Relaxed crystal structures

Ba2NbVO6 (I4/mmm), relaxed in HSE06:
{"group": "I4/mmm", "cell": {"a": 5.728, "c": 8.016}, "sites": [["Ba", "4d", 0, 0.5, 0.25], ["Nb", "2a", 0, 0, 0], ["V", "2b", 0, 0, 0.5], ["O", "4e", 0, 0, 0.2492], ["O", "8h", 0.2456, 0.2456, 0]]}

Ba7CrNb4V4O24 (C2), relaxed in HSE06:
{"group": "C2", "cell": {"a": 18.103, "b": 8.013, "c": 8.096, "beta": 116.47}, "sites": [["Ba", "2a", 0, 0, 0], ["Ba", "2a", 0, 0.4942, 0], ["Ba", "2b", 0, 0.465, 0.5], ["Ba", "4c", 0.2477, 0.5002, 0.7502], ["Ba", "4c", 0.249, 0.9961, 0.7514], ["Cr", "2b", 0, 0.8359, 0.5], ["Nb", "4c", 0.1232, 0.2408, 0.8695], ["Nb", "4c", 0.1278, 0.7514, 0.3719], ["V", "4c", 0.1243, 0.2436, 0.3723], ["V", "4c", 0.126, 0.7474, 0.8768], ["O", "4c", 0.0015, 0.7617, 0.7412], ["O", "4c", 0.0049, 0.2486, 0.7607], ["O", "4c", 0.1194, 0.7615, 0.614], ["O", "4c", 0.1222, 0.5021, 0.3764], ["O", "4c", 0.1226, 0.7454, 0.1298], ["O", "4c", 0.125, 0.4989, 0.8728], ["O", "4c", 0.1262, 0.2524, 0.127], ["O", "4c", 0.1282, 0.2493, 0.6313], ["O", "4c", 0.1279, 0.9983, 0.369], ["O", "4c", 0.1299, 0.0014, 0.8889], ["O", "4c", 0.246, 0.7471, 0.498], ["O", "4c", 0.2495, 0.7495, 0.999]]}

Ba7FeNb4V4O24 (C2), relaxed in HSE06:
{"group": "C2", "cell": {"a": 18.086, "b": 8.007, "c": 8.089, "beta": 116.45}, "sites": [["Ba", "2a", 0, 0, 0], ["Ba", "2a", 0, 0.494, 0], ["Ba", "2b", 0, 0.475, 0.5], ["Ba", "4c", 0.2483, 0.5001, 0.7512], ["Ba", "4c", 0.2492, 0.9955, 0.752], ["Fe", "2b", 0, 0.8525, 0.5], ["Nb", "4c", 0.1227, 0.2415, 0.8676], ["Nb", "4c", 0.1277, 0.7504, 0.3725], ["V", "4c", 0.1241, 0.2438, 0.3724], ["V", "4c", 0.1259, 0.747, 0.8765], ["O", "4c", 0.0019, 0.7596, 0.7398], ["O", "4c", 0.0047, 0.2493, 0.7598], ["O", "4c", 0.1187, 0.7589, 0.6138], ["O", "4c", 0.1222, 0.7462, 0.13], ["O", "4c", 0.1226, 0.5015, 0.3759], ["O", "4c", 0.1254, 0.4982, 0.8743], ["O", "4c", 0.126, 0.2509, 0.1267], ["O", "4c", 0.1269, 0.998, 0.3708], ["O", "4c", 0.1281, 0.2502, 0.6308], ["O", "4c", 0.1291, 0.0009, 0.8859], ["O", "4c", 0.2459, 0.747, 0.4984], ["O", "4c", 0.2495, 0.749, 0.9993]]}

Ba7CaNb4V4O24 (P1), relaxed in HSE06:
{"group": "P1", "cell": {"a": 8.029, "b": 9.873, "c": 9.872, "alpha": 70.28, "beta": 65.92, "gamma": 114.05}, "sites": [["Ca", "1a", 0.5353, 0.404, 0.8556], ["Ba", "1a", -0.003, 0.6243, 0.1268], ["Ba", "1a", 0.0013, 0.3748, 0.875], ["Ba", "1a", 0.5015, 0.6276, 0.1239], ["Ba", "1a", 0.4991, 0.8758, 0.3746], ["Ba", "1a", 0.0002, 0.1263, 0.6249], ["Ba", "1a", 0.0009, 0.8774, 0.3725], ["Ba", "1a", 0.4983, 0.1243, 0.625], ["Nb", "1a", 0.0065, 0.0054, -0.0011], ["Nb", "1a", 0.4987, 0.7481, 0.7515], ["Nb", "1a", -0.0039, 0.4988, 0.502], ["Nb", "1a", 0.4984, 0.2511, 0.2462], ["V", "1a", 0.4996, 0.4999, 0.5019], ["V", "1a", 0.002, 0.2511, 0.2474], ["V", "1a", 0.5007, 0.0031, -0.001], ["V", "1a", -0.0016, 0.75, 0.7506], ["O", "1a", 0.2423, 0.5012, 0.5035], ["O", "1a", 0.7408, 0.741, 0.7523], ["O", "1a", 0.7459, 0.4973, 0.5105], ["O", "1a", 0.2528, 0.7463, 0.7504], ["O", "1a", 0.2486, 0.2467, 0.7522], ["O", "1a", 0.7492, 0.9967, 0.4998], ["O", "1a", 0.7536, 0.7541, 0.2462], ["O", "1a", 0.253, 0.4974, 0.9984], ["O", "1a", 0.5007, 0.8704, 0.8713], ["O", "1a", 0.006, 0.125, 0.1183], ["O", "1a", 0.4994, 0.619, 0.6306], ["O", "1a", -0.0033, 0.3789, 0.3805], ["O", "1a", 0.2497, -0.0001, -0.0012], ["O", "1a", 0.7497, 0.2515, 0.248], ["O", "1a", 0.751, 0.0015, -0.0006], ["O", "1a", 0.2511, 0.2528, 0.2477], ["O", "1a", 0.2449, 0.7501, 0.2543], ["O", "1a", 0.7421, 0.4969, 0.0013], ["O", "1a", 0.7446, 0.2524, 0.7537], ["O", "1a", 0.2526, 0.0052, 0.4947], ["O", "1a", 0.5004, 0.3765, 0.3731], ["O", "1a", -0.0142, 0.6195, 0.6332], ["O", "1a", 0.4995, 0.1334, 0.1236], ["O", "1a", 0.0002, 0.8757, 0.8742]]}

Ba7MnNb4V4O24 (C2), relaxed in HSE06:
{"group": "C2", "cell": {"a": 18.056, "b": 8.005, "c": 8.079, "beta": 116.42}, "sites": [["Ba", "2a", 0, 0, 0], ["Ba", "2a", 0, 0.4959, 0], ["Ba", "2b", 0, 0.4811, 0.5], ["Ba", "4c", 0.249, 0.5007, 0.7511], ["Ba", "4c", 0.2495, 0.9968, 0.7518], ["Mn", "2b", 0, 0.8836, 0.5], ["Nb", "4c", 0.1228, 0.2434, 0.8679], ["Nb", "4c", 0.1269, 0.7507, 0.3736], ["V", "4c", 0.124, 0.2451, 0.3731], ["V", "4c", 0.1255, 0.7482, 0.8755], ["O", "4c", 0.0018, 0.7591, 0.7398], ["O", "4c", 0.0044, 0.2494, 0.7577], ["O", "4c", 0.1189, 0.7587, 0.6141], ["O", "4c", 0.1223, 0.7481, 0.1303], ["O", "4c", 0.1227, 0.502, 0.3757], ["O", "4c", 0.1253, 0.4985, 0.8739], ["O", "4c", 0.1255, 0.2509, 0.1257], ["O", "4c", 0.1255, 0.9993, 0.3724], ["O", "4c", 0.1275, 0.2508, 0.6295], ["O", "4c", 0.128, 0.0013, 0.8822], ["O", "4c", 0.2459, 0.7484, 0.4983], ["O", "4c", 0.2498, 0.7495, 0.9999]]}

Ba7BiNb4V4O24 (P1), relaxed in HSE06:
{"group": "P1", "cell": {"a": 8.086, "b": 9.932, "c": 9.948, "alpha": 69.99, "beta": 65.83, "gamma": 113.78}, "sites": [["Bi", "1a", 0.5773, 0.452, 0.7979], ["Ba", "1a", -0.0073, 0.6241, 0.1254], ["Ba", "1a", -0.0042, 0.3733, 0.8775], ["Ba", "1a", 0.5084, 0.6271, 0.1194], ["Ba", "1a", 0.5052, 0.8822, 0.3683], ["Ba", "1a", 0.0029, 0.1217, 0.6253], ["Ba", "1a", 0.0162, 0.8915, 0.3587], ["Ba", "1a", 0.498, 0.1287, 0.6215], ["Nb", "1a", 0.008, 0.0062, -0.0031], ["Nb", "1a", 0.4939, 0.7552, 0.7524], ["Nb", "1a", 0.0078, 0.4973, 0.4938], ["Nb", "1a", 0.4974, 0.2503, 0.2438], ["V", "1a", 0.5, 0.5, 0.4955], ["V", "1a", 0.0031, 0.2535, 0.2432], ["V", "1a", 0.5049, 0.0063, -0.0043], ["V", "1a", 0.0032, 0.7521, 0.7509], ["O", "1a", 0.2436, 0.5051, 0.5], ["O", "1a", 0.7297, 0.7265, 0.7552], ["O", "1a", 0.7368, 0.4913, 0.5211], ["O", "1a", 0.2614, 0.7493, 0.7447], ["O", "1a", 0.2446, 0.2489, 0.7506], ["O", "1a", 0.7492, 0.9937, 0.5019], ["O", "1a", 0.7509, 0.7517, 0.2517], ["O", "1a", 0.2479, 0.501, 0.9988], ["O", "1a", 0.5045, 0.8718, 0.8697], ["O", "1a", -0.0055, 0.1208, 0.1222], ["O", "1a", 0.504, 0.6099, 0.636], ["O", "1a", -0.0029, 0.3804, 0.3764], ["O", "1a", 0.2476, -0.0027, -0.0008], ["O", "1a", 0.7494, 0.2495, 0.2512], ["O", "1a", 0.746, -0.0018, 0.0022], ["O", "1a", 0.2488, 0.2519, 0.2528], ["O", "1a", 0.241, 0.7469, 0.2551], ["O", "1a", 0.7454, 0.4952, 0.0089], ["O", "1a", 0.7529, 0.2485, 0.7472], ["O", "1a", 0.2582, 0.0104, 0.4908], ["O", "1a", 0.4992, 0.3778, 0.3754], ["O", "1a", -0.0343, 0.6081, 0.6353], ["O", "1a", 0.5028, 0.1289, 0.127], ["O", "1a", 0.0003, 0.8818, 0.8799]]}

Ba7SnNb4V4O24 (C2), relaxed in HSE06:
{"group": "C2", "cell": {"a": 18.088, "b": 8.017, "c": 8.086, "beta": 116.39}, "sites": [["Ba", "2a", 0, 0, 0], ["Ba", "2a", 0, 0.4955, 0], ["Ba", "2b", 0, 0.0096, 0.5], ["Ba", "4c", 0.2491, 0.4995, 0.752], ["Ba", "4c", 0.2492, 0.9951, 0.7514], ["Sn", "2b", 0, 0.5652, 0.5], ["Nb", "4c", 0.1229, 0.2509, 0.8682], ["Nb", "4c", 0.1274, 0.7472, 0.3731], ["V", "4c", 0.124, 0.2506, 0.3726], ["V", "4c", 0.1259, 0.7483, 0.8767], ["O", "4c", 0.0016, 0.739, 0.7411], ["O", "4c", 0.0047, 0.2442, 0.7602], ["O", "4c", 0.1193, 0.7392, 0.6144], ["O", "4c", 0.1228, 0.7488, 0.1301], ["O", "4c", 0.123, 0.9946, 0.3756], ["O", "4c", 0.1261, 0.2451, 0.1272], ["O", "4c", 0.1258, 0.4981, 0.3719], ["O", "4c", 0.126, 0.998, 0.8755], ["O", "4c", 0.1282, 0.2434, 0.631], ["O", "4c", 0.1283, 0.4942, 0.884], ["O", "4c", 0.246, 0.7484, 0.4981], ["O", "4c", 0.2497, 0.7466, 0.9993]]}
